Relaxed structures from a DFT study of an O vacancy near the interface of Al2O3 on As-terminated In0.5Ga0.5As(001)

They can include metastable forms and reference structures, such as a clean host or a free molecule. Learned potentials proposed many of the starting structures, and made any amorphous part.

A periodic cell (Al58As56Ga24H4In24O80, charge +1, net moment 1 μB), relaxed in r2SCAN:
246
Lattice="11.849 0 0 0 11.7451 0 -0.5169 -0.4714 31.2563" pbc="T T T"
As 7.947 2.012 0.145
As 4.175 4.706 0.21
As 8.16 7.75 0.231
As 0.945 0.71 0.252
As 10.665 4.824 0.33
As 0.677 6.501 0.304
H 5.26 5.752 0.412
As 9.637 9.711 0.611
As 4.01 9.942 0.706
In 11.809 2.78 1.544
In 5.766 2.965 1.628
Ga 8.552 0.014 1.717
In 5.993 8.631 1.714
Ga 2.564 5.705 1.791
Ga 9.072 5.925 1.837
In 11.735 8.553 1.796
Ga 2.619 11.663 1.792
As 4.166 1.408 3.087
As 10.09 1.416 3.089
As 7.418 4.436 3.075
As 4.108 7.231 3.098
As 1.417 4.153 3.282
As 1.396 10.104 3.272
As 7.344 10.224 3.277
As 10.169 7.318 3.485
Ga 8.709 2.867 4.577
In 5.734 5.777 4.618
In 11.604 11.649 4.64
In 5.682 -0.053 4.675
Ga 2.865 2.815 4.703
Ga 2.821 8.682 4.691
In 11.731 5.68 4.773
Ga 8.725 8.786 4.802
As 1.438 1.333 6.106
As 7.344 1.411 6.091
As 7.296 7.266 6.137
As 4.197 4.299 6.156
As 10.036 4.265 6.159
As 1.468 7.219 6.17
As 4.138 10.185 6.154
As 10.089 10.229 6.229
Ga 2.768 -0.11 7.629
Ga 8.688 -0.04 7.617
In 5.778 2.835 7.646
In 11.689 2.806 7.596
Ga 2.811 5.758 7.623
Ga 8.673 5.785 7.598
In 11.698 8.695 7.644
In 5.737 8.733 7.653
As 4.149 1.362 9.096
As 10.069 1.384 9.084
As 1.416 4.308 9.067
As 7.334 4.342 9.114
As 4.141 7.23 9.089
As 10.04 7.244 9.082
As 1.425 10.18 9.118
As 7.336 10.232 9.092
Ga 2.779 2.85 10.544
Ga 8.726 2.869 10.542
In 11.621 5.739 10.545
In 5.748 -0.081 10.617
In 11.652 -0.09 10.564
In 5.707 5.786 10.602
Ga 2.775 8.672 10.564
Ga 8.692 8.754 10.56
As 1.373 1.431 12.006
As 7.375 1.444 12.037
As 1.349 7.22 12.005
As 7.306 7.289 12.026
As 4.168 10.109 12.02
As 4.119 4.291 12.07
As 10.07 4.266 12.074
As 10.071 10.207 12.055
Ga 2.759 -0.11 13.334
Ga 8.656 5.782 13.432
Ga 8.759 0.011 13.511
Ga 2.658 5.73 13.484
In -0.209 8.692 13.521
In -0.183 2.83 13.625
In 5.803 2.894 13.56
In 5.756 8.709 13.621
As 4.128 1.305 14.771
As 3.985 7.189 14.93
As 9.963 7.207 14.938
As 1.373 10.286 14.864
As 7.42 10.323 14.952
As 1.363 4.319 15.137
As 7.317 4.486 15.058
As 10.1 1.39 15.191
Ga 2.844 8.926 16.297
In 5.595 -0.127 16.376
Ga 2.782 2.616 16.37
Ga 8.665 8.739 16.408
Ga 8.676 3.013 16.509
In 5.488 5.776 16.548
In 11.497 5.805 16.536
In -0.067 -0.11 16.675
As 0.785 7.958 17.593
As 6.518 7.999 17.582
H 8.343 0.417 17.692
As 2.16 0.659 17.749
As 4.547 3.606 17.712
As 7.251 1.465 17.764
As 4.649 9.673 17.877
As 10.675 9.453 18.03
As 9.963 4.577 18.305
H 1.14 7.662 19.035
Al 3.023 4.055 19.421
O 9.514 -0.076 19.586
O 1.407 4.744 19.763
O -0.013 2.042 19.908
Al -0.164 3.835 19.895
O 6.945 6.012 19.909
Al 1.595 1.185 20.014
Al 6.932 7.904 19.98
Al 8.696 5.818 20.108
Al 7.423 1.847 20.201
O 6.925 9.688 20.184
O 4.473 0.385 20.26
O 8.911 7.601 20.307
Al 10.36 1.164 20.405
Al 8.267 10.825 20.426
O 9.099 2.444 20.517
O 2.761 2.577 20.54
Al 10.258 8.808 20.54
O 3.829 5.23 20.555
Al 5.565 10.856 20.604
O 6.032 2.842 20.695
Al 4.462 1.982 20.76
O 7.065 0.255 20.932
Al 5.492 5.794 20.909
Al 2.132 5.867 21.083
O 5.443 7.567 21.145
O 1.287 0.018 21.237
O 2.608 7.548 21.394
O -0.08 9.061 21.488
O 11.147 3.914 21.618
O 9.311 9.961 21.561
O 8.777 5.085 21.744
O 0.378 6.419 21.671
Al 9.305 3.396 22.045
O 4.688 10.062 21.989
O 10.533 0.719 22.147
Al 4.088 8.34 22.056
Al 0.808 10.497 22.244
O 6.212 5.081 22.36
Al 1.055 7.925 22.352
O 4.359 2.615 22.489
Al 6.128 3.326 22.481
O 2 4.789 22.537
O 7.756 2.546 22.619
Al 0.196 5.007 22.704
Al 2.699 3.215 22.787
O 1.992 9.437 22.981
Al 9.824 10.819 23.02
Al 11.434 1.796 23.249
O 1.23 2.389 23.221
Al 7.858 5.891 23.163
O 10.099 2.896 23.638
Al 4.794 10.971 23.554
O 5.892 0.73 23.723
O 3.909 7.668 23.745
O -0.357 10.717 23.668
O 8.495 -0.091 23.853
Al 7.516 1.382 23.93
O 3.534 0.478 24.129
O 0.954 7.535 24.138
O 6.016 3.191 24.311
Al 9.448 7.637 24.266
O 9.224 9.37 24.261
O 6.152 9.933 24.253
Al 4.628 1.93 24.431
O 11.405 5.125 24.379
O 6.639 6.483 24.442
O 8.299 4.701 24.465
O 3.141 3.171 24.611
Al 2.468 8.627 24.581
O 3.788 9.92 24.826
Al 7.792 10.254 24.753
O 0.01 1.312 24.929
Al 9.923 4.161 24.867
Al 5.016 6.953 24.896
Al 6.44 4.757 25.089
Al 1.566 2.224 25.177
Al -0.104 -0.378 25.294
O 4.669 5.312 25.429
Al 0.366 6.435 25.459
Al 3.071 -0.372 25.679
O 7.929 1.611 25.709
O 10.353 7.16 25.715
Al 3.106 4.505 25.868
O 2.093 5.923 25.944
Al 5.38 9.743 25.889
O 1.369 10.646 25.882
O 4.947 1.872 26.245
O 2.472 1.167 26.338
O 1.187 3.516 26.284
O 5.227 8.023 26.325
O 10.37 -0.013 26.415
O 9.909 3.358 26.433
O 2.194 8.403 26.366
O 7.235 10.08 26.423
Al 9.538 1.594 26.536
Al 6.571 2.338 26.626
O 6.745 4.103 26.697
O 4.495 10.976 26.855
O 0.267 6.724 27.382
Al 10.427 7.713 27.441
O 11.203 9.296 27.373
Al 1.181 9.559 27.407
Al 3.549 1.951 27.526
O 3.483 3.756 27.489
Al 2.145 6.959 27.506
Al 1.164 3.529 28.035
Al 5.181 7.554 28.047
Al 10.726 10.904 27.98
O 8.624 8.299 28.06
Al 7.834 9.899 28.069
O 9.425 1.814 28.329
O 6.947 1.955 28.298
Al 9.708 3.615 28.278
Al 6.73 4.792 28.292
O 3.814 6.464 28.253
O 6.604 6.553 28.43
O 0.564 11.16 28.379
O 11.37 4.061 28.6
Al 4.836 11.123 28.6
O 1.923 2.044 28.697
O 8.438 4.809 28.707
O 1.845 8.451 28.743
O 9.117 11.011 28.663
O 1.752 5.129 28.76
O 4.53 1.234 28.871
O 10.221 6.665 28.897
O 4.755 9.073 28.855
O 6.656 11.032 28.854
Al 3.612 4.803 28.966
Al -0.032 5.776 29.024
Al 8.012 0.701 29.091
Al 8.412 6.749 29.067
O 5.443 4.025 29.208
O 3.054 10.986 29.203
Al 1.648 0.416 29.403
Al 5.75 2.281 29.597
Al 3.13 9.247 29.621
H 9.498 9.465 30.428

A periodic cell (Al58As56Ga24H4In24O80), relaxed in r2SCAN:
246
Lattice="11.849 0 0 0 11.7451 0 -0.5169 -0.4714 31.2563" pbc="T T T"
As 7.945 2.085 0.143
As 0.865 0.698 0.238
As 4.141 4.736 0.243
As 8.106 7.772 0.264
As 10.649 4.873 0.437
H 5.242 5.773 0.408
As 0.678 6.53 0.533
As 9.604 9.725 0.634
As 3.401 9.335 0.678
In 11.791 2.76 1.555
In 5.742 2.94 1.64
In 5.758 8.748 1.561
Ga 2.615 11.476 1.62
Ga 8.517 0.035 1.714
Ga 2.623 5.734 1.931
Ga 8.995 5.964 1.882
In 11.69 8.638 1.902
As 4.107 1.32 2.999
As 10.067 1.405 3.112
As 7.381 4.419 3.112
As 4.181 7.209 3.212
As 7.252 10.195 3.198
As 1.413 4.114 3.303
As 1.381 10.152 3.343
As 10.13 7.313 3.531
In 5.652 -0.065 4.632
Ga 8.683 2.845 4.586
Ga 2.853 2.73 4.675
In 5.717 5.722 4.699
Ga 2.804 8.654 4.701
In 11.566 11.643 4.685
In 11.718 5.654 4.774
Ga 8.641 8.773 4.777
As 1.426 1.304 6.138
As 7.317 1.371 6.09
As 4.171 4.207 6.177
As 10.026 4.24 6.168
As 1.452 7.186 6.183
As 7.287 7.234 6.175
As 4.135 10.169 6.156
As 10.03 10.194 6.225
Ga 8.663 -0.072 7.619
In 11.684 2.791 7.604
Ga 2.8 5.704 7.614
Ga 8.68 5.76 7.612
In 11.667 8.665 7.625
Ga 2.767 11.597 7.636
In 5.769 2.78 7.662
In 5.722 8.713 7.657
As 4.151 1.309 9.121
As 10.067 1.347 9.079
As 1.421 4.268 9.088
As 7.341 4.294 9.116
As 4.138 7.182 9.082
As 10.05 7.206 9.101
As 1.418 10.129 9.111
As 7.333 10.192 9.109
In 11.662 -0.124 10.546
Ga 8.736 2.826 10.543
In 5.758 -0.123 10.633
Ga 2.79 2.806 10.552
In 5.716 5.745 10.586
In 11.636 5.704 10.556
Ga 2.776 8.621 10.554
Ga 8.698 8.714 10.563
As 1.389 1.378 12.008
As 7.396 1.398 12.049
As 1.375 7.168 12.02
As 7.32 7.234 12.023
As 4.178 10.054 12.017
As 10.092 10.169 12.045
As 4.146 4.246 12.07
As 10.093 4.214 12.076
Ga 2.782 -0.16 13.33
Ga 8.678 5.727 13.422
Ga 8.791 -0.038 13.509
Ga 2.697 5.676 13.49
In -0.183 8.66 13.504
In -0.153 2.783 13.626
In 5.829 2.854 13.566
In 5.774 8.658 13.609
As 4.165 1.244 14.77
As 4.022 7.143 14.941
As 9.988 7.17 14.905
As 1.415 10.227 14.864
As 7.457 10.256 14.937
As 1.426 4.244 15.135
As 7.363 4.428 15.062
As 10.145 1.325 15.192
Ga 2.895 8.885 16.311
In 5.645 -0.197 16.355
Ga 2.846 2.531 16.405
Ga 8.701 8.683 16.402
Ga 8.734 2.946 16.506
In 5.545 5.739 16.542
In 11.562 5.774 16.453
In -0.001 -0.163 16.673
As 0.823 7.911 17.568
As 6.572 7.954 17.611
As 4.629 3.565 17.699
H 8.384 0.348 17.774
As 2.235 0.549 17.782
As 7.279 1.395 17.753
As 4.703 9.635 17.899
As 10.711 9.4 18.003
As 10.063 4.526 18.204
H 1.144 7.575 19.009
Al 3.127 4.032 19.418
O 9.681 -0.196 19.719
O 0.04 2.081 19.726
O 1.53 4.773 19.713
Al -0.045 3.866 19.831
O 7.032 5.937 19.913
Al 1.6 1.189 20.007
Al 8.791 5.694 19.974
Al 7.059 7.855 20.002
Al 7.413 1.829 20.168
O 9.007 7.492 20.234
O 7.02 9.654 20.221
Al 10.416 1.235 20.312
O 9.065 2.439 20.333
O 4.542 0.366 20.38
O 2.817 2.547 20.478
Al 10.312 8.736 20.495
Al 8.365 10.793 20.526
O 3.93 5.22 20.556
Al 5.66 10.837 20.647
O 6.058 2.815 20.777
O 7.147 0.233 20.949
Al 4.472 1.968 20.867
Al 5.592 5.751 20.919
Al 2.239 5.912 21.035
O 5.569 7.523 21.153
O 1.112 0.115 21.281
O 2.744 7.594 21.392
O -0.041 9.059 21.429
O 8.923 4.834 21.541
O 0.479 6.476 21.549
O 11.325 3.912 21.555
O 9.321 9.785 21.637
Al 9.475 3.123 22.013
O 4.787 10.044 22.039
O 10.482 1.341 22.07
Al 4.253 8.314 22.064
Al 0.688 10.526 22.241
Al 1.161 7.975 22.271
O 6.324 5.082 22.418
O 2.088 4.91 22.535
O 4.374 2.688 22.559
Al 6.237 3.291 22.561
Al 0.249 5.089 22.617
O 7.856 2.453 22.66
Al 8.068 5.733 22.796
Al 2.779 3.382 22.949
O 1.931 9.535 22.983
Al -0.355 2.043 23.278
O 1.304 2.576 23.33
Al 9.622 10.202 23.294
O 11.284 10.674 23.631
Al 4.781 11.002 23.596
O 5.924 0.753 23.727
O 10.2 3.158 23.735
O 4.057 7.743 23.768
O 8.489 -0.308 23.915
Al 7.607 1.242 23.917
O 1.173 7.472 24.018
O 3.561 0.546 24.158
O -0.363 5.296 24.295
O 6.066 3.244 24.372
O 8.291 4.779 24.352
O 6.063 9.968 24.398
Al 4.67 1.974 24.475
Al 2.511 8.676 24.539
O 8.902 9.063 24.487
Al 8.583 7.287 24.619
O 3.199 3.276 24.725
O 0.042 1.313 24.846
Al 9.957 4.451 24.948
O 6.855 6.764 24.89
O 3.726 9.999 24.852
Al 5.135 7.108 25.008
Al 7.665 10.224 24.973
Al 6.609 4.862 25.094
Al -0.187 -0.337 25.229
Al 1.521 2.33 25.236
Al 0.733 6.315 25.285
O 4.867 5.409 25.372
Al 2.985 -0.3 25.683
O 7.94 1.598 25.68
O 1.287 10.691 25.825
Al 3.423 4.582 25.921
O 9.598 6.707 25.928
O 2.314 5.886 25.964
Al 5.245 9.825 26.021
O 2.428 1.246 26.343
O 4.931 1.954 26.286
O 0.925 3.541 26.307
O 2.177 8.419 26.297
O 10.32 0.045 26.371
O 9.836 3.481 26.446
Al 9.536 1.688 26.523
O 5.091 8.12 26.45
Al 6.585 2.403 26.581
O 7.081 10.113 26.603
O 6.816 4.163 26.712
O 0.22 6.787 26.917
O 4.363 11.072 26.923
O 11.063 9.236 27.182
Al 10.447 7.525 27.266
Al 1.065 9.521 27.287
O 3.408 3.804 27.538
Al 2.05 6.966 27.504
Al 3.493 1.981 27.575
Al 10.611 10.832 27.886
Al 1.058 3.583 28.029
Al 5.107 7.609 28.16
Al 7.715 9.917 28.245
O 9.373 1.884 28.307
O 6.896 1.972 28.262
Al 9.647 3.682 28.273
Al 6.708 4.862 28.317
O 3.746 6.495 28.302
O 8.511 8.361 28.261
O 0.444 11.094 28.323
O 6.53 6.6 28.491
O 1.713 8.456 28.649
O 9.041 11.065 28.634
O 1.827 2.074 28.685
O 11.299 4.031 28.737
O 1.599 5.261 28.733
Al 4.729 11.16 28.689
O 8.414 4.883 28.778
O 4.462 1.283 28.925
O 10.317 6.692 28.87
O 4.643 9.147 28.91
Al 3.552 4.858 29.028
O 6.557 11.088 28.985
Al 7.977 0.763 29.083
Al 8.432 6.8 29.13
O 5.408 4.059 29.192
O 2.936 11.031 29.235
Al 1.5 0.414 29.357
Al -0.142 5.659 29.402
Al 5.727 2.319 29.583
Al 2.965 9.276 29.623
H 9.527 9.446 30.462

A periodic cell (Al58As56Ga24H4In24O80), relaxed in r2SCAN:
246
Lattice="11.849 0 0 0 11.7451 0 -0.5169 -0.4714 31.2563" pbc="T T T"
As 7.952 2.047 0.112
As 8.165 7.895 0.138
As 0.891 0.726 0.244
As 4.202 4.763 0.274
As 10.846 5.02 0.443
H 5.318 5.79 0.386
As 0.866 6.711 0.584
As 9.699 9.798 0.597
As 3.435 9.387 0.7
In 0.031 2.822 1.541
In 5.804 8.82 1.549
Ga 2.663 11.541 1.627
Ga 8.579 0.089 1.698
In 5.791 2.983 1.653
Ga 9.051 6.067 1.781
Ga 2.73 5.797 1.978
In 11.738 8.735 1.959
As 4.158 1.368 3.003
As 10.13 1.475 3.084
As 7.468 4.486 3.052
As 4.269 7.278 3.231
As 7.32 10.247 3.172
As 1.478 4.173 3.303
As 1.449 10.236 3.37
As 10.152 7.359 3.499
In 5.71 -0.021 4.625
Ga 8.748 2.912 4.563
In 11.617 -0.018 4.69
Ga 2.905 2.782 4.683
In 5.807 5.768 4.685
Ga 2.866 8.717 4.713
In 11.758 5.707 4.756
Ga 8.686 8.825 4.769
As 1.474 1.371 6.145
As 7.372 1.434 6.062
As 4.233 4.267 6.155
As 10.073 4.299 6.16
As 1.491 7.245 6.162
As 7.341 7.292 6.172
As 4.193 10.227 6.16
As 10.079 10.253 6.201
Ga 2.812 -0.091 7.637
Ga 8.71 -0.017 7.602
In -0.126 2.851 7.613
Ga 2.843 5.76 7.594
Ga 8.726 5.818 7.612
In 11.709 8.724 7.618
In 5.815 2.83 7.65
In 5.768 8.761 7.663
As 4.193 1.368 9.11
As 10.104 1.395 9.07
As 1.462 4.336 9.075
As 7.376 4.353 9.1
As 4.172 7.232 9.07
As 10.091 7.269 9.092
As 1.454 10.188 9.102
As 7.382 10.249 9.093
Ga 2.824 2.866 10.54
Ga 8.765 2.878 10.527
Ga 2.808 8.674 10.546
In -0.154 -0.075 10.555
In 5.799 -0.074 10.618
In 5.743 5.792 10.585
In 11.67 5.765 10.554
Ga 8.736 8.77 10.566
As 1.426 1.442 11.995
As 7.411 1.466 12.029
As 1.406 7.227 12.012
As 7.346 7.284 12.013
As 4.221 10.102 11.991
As 4.168 4.298 12.069
As 10.117 4.266 12.052
As 10.12 10.221 12.052
Ga 2.834 -0.103 13.302
Ga 8.695 5.763 13.414
Ga 8.8 0.035 13.492
Ga 2.711 5.727 13.493
In -0.152 8.705 13.521
In -0.13 2.847 13.611
In 5.837 2.897 13.573
In 5.785 8.691 13.606
As 4.177 1.296 14.793
As 1.475 10.302 14.815
As 4.04 7.17 14.946
As 10.007 7.188 14.883
As 7.45 10.32 14.895
As 1.429 4.301 15.148
As 7.357 4.474 15.073
As 10.161 1.396 15.152
Ga 8.816 8.83 16.324
Ga 2.88 8.912 16.291
In 5.669 -0.149 16.374
Ga 2.824 2.57 16.422
Ga 8.741 2.984 16.489
In 11.567 5.834 16.495
In -0.045 -0.184 16.605
In 5.542 5.769 16.595
As 0.783 8.034 17.511
As 6.615 8.009 17.532
H 8.448 0.38 17.776
As 2.171 0.616 17.788
As 7.34 1.423 17.782
As 4.593 3.56 17.768
As 10.673 9.529 17.919
As 4.713 9.657 17.877
As 10.035 4.554 18.25
H 1.105 7.749 18.964
Al 3.053 3.952 19.48
O 9.62 -0.249 19.837
O 1.451 4.667 19.775
O 6.897 5.883 19.848
O 0.006 1.987 19.892
Al -0.13 3.778 19.878
Al 6.916 7.828 19.935
Al 8.665 5.744 19.967
Al 1.569 1.056 20.08
Al 7.438 1.781 20.221
O 6.912 9.603 20.207
O 4.49 0.378 20.369
Al 10.389 1.142 20.422
O 8.771 7.528 20.369
O 9.107 2.393 20.493
Al 8.296 10.65 20.514
O 3.859 5.14 20.626
Al 5.576 10.805 20.584
O 2.75 2.498 20.705
O 6.088 2.833 20.775
O 7.101 0.17 20.916
Al 4.505 1.976 20.859
Al 5.523 5.727 20.943
Al 2.16 5.821 21.089
O 5.45 7.497 21.106
O 1.024 -0.137 21.231
O 2.624 7.507 21.439
O 11.211 3.777 21.634
O 8.839 4.957 21.573
O 0.396 6.339 21.6
Al 9.66 8.191 21.853
O 11.444 8.831 21.883
Al 4.148 8.282 22.04
O 9.062 9.908 21.952
O 4.675 10.017 21.98
Al 9.336 3.314 22.061
O 10.441 0.951 22.246
Al 0.586 10.35 22.309
Al 1.023 7.824 22.382
O 6.313 5.168 22.479
O 4.427 2.672 22.572
Al 6.227 3.362 22.552
O 2 4.75 22.552
O 7.811 2.472 22.659
Al 0.196 4.966 22.657
Al 2.711 3.182 22.789
Al 8.149 6.005 22.881
Al 9.769 11.167 22.947
O 1.863 9.392 23.013
O 1.24 2.387 23.333
Al 11.384 2.006 23.353
Al 4.753 10.962 23.539
O 10.086 3.121 23.74
O 11.313 10.785 23.705
O 5.878 0.712 23.754
O 4.073 7.691 23.762
O 8.46 -0.154 24.002
Al 7.484 1.368 24.009
O 3.516 0.512 24.103
O 1.23 7.286 24.088
O 8.33 4.888 24.293
O -0.372 5.189 24.336
O 6.052 9.907 24.292
Al 4.634 1.938 24.438
O 6.142 3.175 24.378
Al 2.521 8.573 24.535
O 3.16 3.228 24.653
O 3.699 9.965 24.803
Al 7.684 10.203 24.852
O -0.129 1.421 25.02
Al 9.918 4.486 25.013
Al 5.16 7.068 25.001
O 8.818 8.944 24.955
Al 6.665 4.821 25.077
O 6.927 6.762 25.051
Al 1.491 2.352 25.232
Al -0.195 -0.299 25.304
O 4.93 5.345 25.292
Al 0.855 6.064 25.317
Al 2.957 -0.322 25.637
O 7.918 1.619 25.746
Al 3.495 4.501 25.875
Al 8.327 7.57 25.857
Al 5.225 9.825 25.936
O 1.27 10.703 25.866
O 2.485 5.885 25.98
O 9.635 6.439 26.169
O 2.4 1.243 26.294
O 4.904 1.946 26.26
O 0.979 3.649 26.277
O 2.191 8.432 26.301
O 10.282 -0.057 26.418
O 9.816 3.425 26.444
O 5.097 8.105 26.44
Al 9.551 1.618 26.51
O 6.967 10.243 26.496
Al 6.554 2.376 26.622
O 6.825 4.138 26.717
O 0.37 6.616 26.936
O 4.309 11.042 26.878
Al 10.686 7.346 27.309
O 11.113 9.094 27.256
Al 1.095 9.524 27.315
Al 3.469 1.951 27.548
O 3.44 3.771 27.519
Al 2.133 7 27.468
O 8.29 8.188 27.756
Al 10.581 10.701 27.89
Al 1.029 3.561 28.025
Al 7.624 9.89 28.074
Al 9.608 3.608 28.25
Al 5.083 7.574 28.158
O 9.353 1.8 28.3
O 6.872 1.93 28.289
Al 6.68 4.792 28.343
O 3.722 6.464 28.336
O 0.398 11.038 28.346
O 6.492 6.532 28.489
O 1.79 2.028 28.627
O 8.99 10.905 28.613
Al 4.692 11.122 28.637
O 11.251 3.986 28.696
O 1.736 8.424 28.65
O 8.404 4.842 28.778
O 4.431 1.238 28.9
O 1.597 5.087 28.881
O 10.328 6.7 28.93
O 4.628 9.116 28.898
O 6.522 11.032 28.933
Al 3.483 4.809 29.042
Al 8.43 6.745 29.03
Al 7.949 0.677 29.067
O 5.391 3.993 29.211
O 2.9 10.991 29.19
Al 1.473 0.382 29.337
Al 5.692 2.257 29.601
Al -0.198 5.528 29.564
Al 2.964 9.252 29.637
H 9.692 9.527 30.45

A periodic cell (Al58As56Ga24H4In24O80), relaxed in r2SCAN:
246
Lattice="11.849 0 0 0 11.7451 0 -0.5169 -0.4714 31.2563" pbc="T T T"
As 0.943 0.702 0.236
As 7.965 2.02 0.167
As 4.189 4.716 0.228
As 8.116 7.766 0.226
As 10.658 4.8 0.328
As 0.677 6.477 0.332
H 5.291 5.74 0.447
As 9.633 9.695 0.623
As 3.478 9.358 0.697
In 11.803 2.748 1.543
In 5.793 8.71 1.599
Ga 8.539 -0.012 1.727
In 5.74 2.927 1.651
Ga 2.649 11.466 1.653
Ga 2.591 5.725 1.832
Ga 9.037 5.915 1.806
In 11.75 8.543 1.807
As 4.116 1.313 3.016
As 10.082 1.382 3.099
As 7.403 4.404 3.082
As 4.161 7.166 3.179
As 7.268 10.176 3.214
As 1.412 4.127 3.27
As 1.368 10.101 3.303
As 10.144 7.287 3.465
Ga 8.691 2.832 4.564
In 5.654 11.662 4.639
Ga 2.841 2.739 4.658
In 5.712 5.694 4.664
Ga 2.799 8.629 4.671
In 11.572 11.606 4.658
In 11.708 5.645 4.751
Ga 8.664 8.74 4.751
As 1.411 1.297 6.108
As 7.314 1.371 6.078
As 7.275 7.222 6.14
As 4.112 10.154 6.138
As 4.159 4.207 6.165
As 10.014 4.236 6.151
As 1.437 7.181 6.166
As 10.025 10.18 6.208
Ga 8.651 -0.078 7.6
In 5.752 2.776 7.648
In 11.665 2.778 7.582
Ga 2.781 5.706 7.599
Ga 8.655 5.756 7.59
In 5.707 8.701 7.628
In 11.656 8.659 7.615
Ga 2.746 11.596 7.613
As 4.12 1.314 9.101
As 10.04 1.352 9.068
As 1.388 4.273 9.065
As 7.308 4.306 9.103
As 4.111 7.193 9.068
As 10.014 7.215 9.081
As 1.389 10.143 9.099
As 7.303 10.195 9.084
In 11.626 -0.119 10.543
Ga 2.753 2.815 10.529
Ga 8.704 2.841 10.527
In 11.593 5.708 10.53
Ga 2.744 8.636 10.539
Ga 8.661 8.725 10.546
In 5.726 -0.119 10.608
In 5.68 5.757 10.579
As 1.342 1.406 11.994
As 7.352 1.416 12.024
As 1.317 7.189 11.991
As 7.278 7.258 12.017
As 4.139 10.077 12.005
As 10.037 10.184 12.04
As 10.043 4.243 12.069
As 4.091 4.262 12.054
Ga 2.739 -0.13 13.308
Ga 8.627 5.758 13.428
Ga 8.74 -0.004 13.5
In 5.784 2.874 13.538
Ga 2.62 5.691 13.46
In 11.608 8.668 13.494
In -0.206 2.813 13.615
In 5.729 8.685 13.602
As 4.104 1.294 14.753
As 1.342 10.272 14.82
As 3.946 7.158 14.89
As 9.939 7.189 14.933
As 7.393 10.31 14.939
As 1.333 4.3 15.142
As 7.304 4.446 15.055
As 10.075 1.379 15.181
Ga 2.791 8.893 16.236
In 5.572 -0.128 16.362
Ga 2.766 2.596 16.364
Ga 8.682 8.763 16.395
Ga 8.673 2.993 16.538
In 5.445 5.733 16.492
In 11.446 5.775 16.549
In -0.073 -0.113 16.631
As 6.447 8.002 17.468
As 0.753 7.95 17.555
H 8.324 0.374 17.69
As 2.144 0.639 17.739
As 4.53 3.598 17.714
As 7.24 1.428 17.78
As 4.563 9.668 17.814
As 10.694 9.503 17.994
As 9.903 4.554 18.311
H 1.132 7.688 18.999
Al 3.011 4.085 19.415
O 9.524 -0.064 19.589
O 1.386 4.76 19.767
Al 6.491 8.009 19.845
O -0.006 2.051 19.914
Al -0.187 3.847 19.892
Al 1.608 1.208 20.001
O 6.965 6.261 20.056
O 4.553 0.424 20.232
Al 7.448 1.829 20.218
Al 8.734 5.928 20.162
O 6.903 9.697 20.193
O 9.444 7.477 20.301
Al 10.372 1.17 20.418
Al 8.311 10.783 20.428
O 9.112 2.44 20.541
O 2.776 2.589 20.489
Al 10.429 8.847 20.518
O 3.814 5.248 20.557
Al 4.477 2.023 20.735
O 6.07 2.845 20.702
Al 5.623 10.929 20.701
O 7.139 0.238 20.992
Al 5.442 5.876 20.977
Al 2.102 5.875 21.092
O 5.21 7.651 21.097
O 1.377 0.063 21.262
O 2.548 7.554 21.389
O 0.042 9.134 21.489
O 9.388 9.948 21.546
O 11.139 3.927 21.621
O 0.361 6.427 21.721
O 8.742 5.084 21.756
O 4.701 10.134 22.031
Al 9.306 3.416 22.057
Al 3.922 8.465 22.107
O 10.577 0.722 22.154
Al 0.914 10.534 22.264
O 6.182 5.113 22.367
Al 1.05 7.928 22.376
O 4.361 2.64 22.469
Al 6.136 3.35 22.485
O 2 4.8 22.545
O 7.767 2.571 22.645
Al 0.191 5.003 22.724
Al 2.719 3.242 22.824
O 2.128 9.438 22.948
Al 9.882 10.816 23.015
O 1.245 2.415 23.235
Al 7.869 5.912 23.181
Al 11.454 1.812 23.266
Al 4.834 11.011 23.602
O 5.924 0.765 23.742
O 10.116 2.913 23.651
O -0.285 10.725 23.67
O 3.899 7.685 23.767
O 8.549 -0.076 23.853
Al 7.559 1.391 23.941
O 3.566 0.509 24.157
O 0.948 7.617 24.165
O 6.006 3.237 24.307
Al 9.465 7.648 24.277
O 9.273 9.388 24.255
O 6.2 9.972 24.274
O 11.415 5.149 24.4
O 6.635 6.498 24.444
Al 4.657 1.964 24.46
O 8.308 4.72 24.482
O 3.163 3.193 24.628
Al 2.498 8.657 24.617
O 3.833 9.948 24.847
Al 7.846 10.276 24.769
O 0.043 1.325 24.941
Al 9.932 4.179 24.888
Al 5.018 6.977 24.914
Al 6.439 4.78 25.108
Al 1.593 2.238 25.202
Al -0.071 -0.366 25.309
O 4.672 5.339 25.455
Al 0.375 6.475 25.479
Al 3.114 -0.347 25.709
O 7.951 1.629 25.721
O 10.367 7.185 25.729
Al 3.107 4.53 25.896
O 2.099 5.953 25.944
Al 5.431 9.768 25.914
O 1.414 10.655 25.866
O 4.975 1.904 26.264
O 1.224 3.54 26.299
O 5.258 8.05 26.336
O 10.397 0.008 26.422
O 2.502 1.187 26.363
O 2.233 8.422 26.374
O 7.288 10.098 26.437
O 9.931 3.375 26.451
Al 9.56 1.614 26.562
Al 6.6 2.356 26.658
O 6.762 4.121 26.708
O 4.543 11.009 26.867
O 0.285 6.754 27.393
O 11.23 9.323 27.373
Al 1.215 9.581 27.414
O 3.499 3.782 27.514
Al 2.166 6.988 27.529
Al 10.449 7.739 27.462
Al 3.574 1.977 27.56
Al 10.763 10.93 27.997
Al 1.2 3.559 28.056
Al 5.203 7.589 28.068
O 8.657 8.321 28.076
Al 7.872 9.921 28.092
O 6.984 1.979 28.323
Al 9.738 3.636 28.315
Al 6.756 4.822 28.302
O 3.843 6.489 28.257
O 9.459 1.833 28.35
O 6.628 6.582 28.428
O 0.611 11.19 28.353
O -0.445 4.088 28.607
Al 4.864 11.136 28.624
O 1.953 2.068 28.716
O 8.464 4.834 28.711
O 1.874 8.485 28.723
O 9.153 11.035 28.678
O 1.779 5.17 28.766
O 4.569 1.26 28.887
O 10.247 6.689 28.917
O 4.784 9.116 28.862
O 6.691 11.053 28.865
Al 3.643 4.837 28.993
Al 8.042 0.719 29.126
Al -0.008 5.803 29.052
Al 8.437 6.776 29.101
O 5.473 4.052 29.219
O 3.092 11.018 29.224
Al 1.676 0.432 29.42
Al 5.782 2.308 29.626
Al 3.149 9.274 29.66
H 9.504 9.468 30.446
